Relaxed structures: Fm-3m NaI(100) on Pm-3m Na3OCl(100)

1 cell of NaI(100) on 1 of Na3OCl(100), with [01-1] along [010]; the film is strained by −1.8% and −1.8% in the plane and +1.0% along its normal. The learned potential PET-MAD placed the film on the substrate, for up to three pairs of terminations. DFT then relaxed up to 6 Å on each side of the interface, with the rest of the substrate held and the rest of the film rigid, and the same atoms of each slab alone.

The interface (5 Cl, 6 I, 21 Na and 5 O atoms), relaxed in r2SCAN+rVV10:
37
Lattice="4.4327 0 0 0 4.4327 0 0 0 51.84" pbc="T T F"
Na 2.217 2.217 6.723
Cl 4.425 0.002 6.829
Na 2.204 0.002 8.92
O 2.216 2.218 8.9
Na 4.432 2.222 8.915
Cl 4.429 0.008 11.125
Na 2.211 2.21 11.12
Na 2.216 0 13.333
Na 0 2.216 13.333
O 2.216 2.216 13.333
Cl 0 0 15.549
Na 2.216 2.216 15.549
Na 2.216 0 17.765
Na 0 2.216 17.765
O 2.216 2.216 17.765
Cl 0 0 19.982
Na 2.216 2.216 19.982
Na 2.216 0 22.198
Na 0 2.216 22.198
O 2.216 2.216 22.198
Cl 0.003 0.003 24.427
Na 2.217 2.216 24.421
Na 2.222 0.003 26.607
Na 0.004 2.22 26.608
O 2.22 2.22 26.656
Na 2.222 2.22 28.938
I 0.006 0.004 29.088
Na 0.012 0.009 32.294
I 2.228 2.225 32.254
I 0.013 0.01 35.492
Na 2.229 2.226 35.492
Na 0.013 0.01 38.714
I 2.229 2.226 38.714
I 0.016 0.01 41.891
Na 2.238 2.229 41.962
Na 0.021 0.011 45.005
I 2.236 2.226 45.198

The strained slab of Fm-3m NaI(100) alone (6 I and 6 Na atoms), relaxed in r2SCAN+rVV10:
12
Lattice="4.4327 0 0 0 4.4327 0 0 0 30.24" pbc="T T F"
I 0.026 0.017 7.026
Na 2.243 2.233 7.218
Na 0.024 0.016 10.262
I 2.24 2.234 10.333
I 0.021 0.018 13.509
Na 2.238 2.235 13.509
Na 0.021 0.018 16.731
I 2.238 2.235 16.731
I 0.024 0.018 19.907
Na 2.247 2.237 19.979
Na 0.029 0.019 23.022
I 2.244 2.235 23.215

The interface (5 Cl, 6 I, 21 Na and 5 O atoms), relaxed in r2SCAN+rVV10:
37
Lattice="4.4327 0 0 0 4.4327 0 0 0 53.76" pbc="T T F"
Na 2.219 0 7.391
Na 0.001 2.216 7.394
O 2.213 2.216 7.43
Cl 4.425 0.006 9.592
Na 2.211 2.211 9.642
Na 2.216 0 11.86
Na 0 2.216 11.86
O 2.216 2.216 11.86
Cl 0 0 14.076
Na 2.216 2.216 14.076
Na 2.216 0 16.293
Na 0 2.216 16.293
O 2.216 2.216 16.293
Cl 0 0 18.509
Na 2.216 2.216 18.509
Na 2.216 0 20.726
Na 0 2.216 20.726
O 2.216 2.216 20.726
Na 2.215 2.214 22.945
Cl 4.431 0.002 22.958
Na 2.208 0.001 25.155
O 2.212 2.217 25.171
Na 4.429 2.218 25.154
Cl 4.411 4.43 27.306
Na 2.234 2.22 27.369
Na 4.399 4.423 30.134
I 2.181 2.207 30.392
I 4.39 4.417 33.519
Na 2.174 2.2 33.576
I 2.173 2.199 36.765
Na 4.389 4.415 36.765
Na 2.173 2.199 39.987
I 4.389 4.415 39.987
I 2.175 2.199 43.163
Na 4.398 4.418 43.235
Na 2.18 2.2 46.278
I 4.395 4.415 46.471
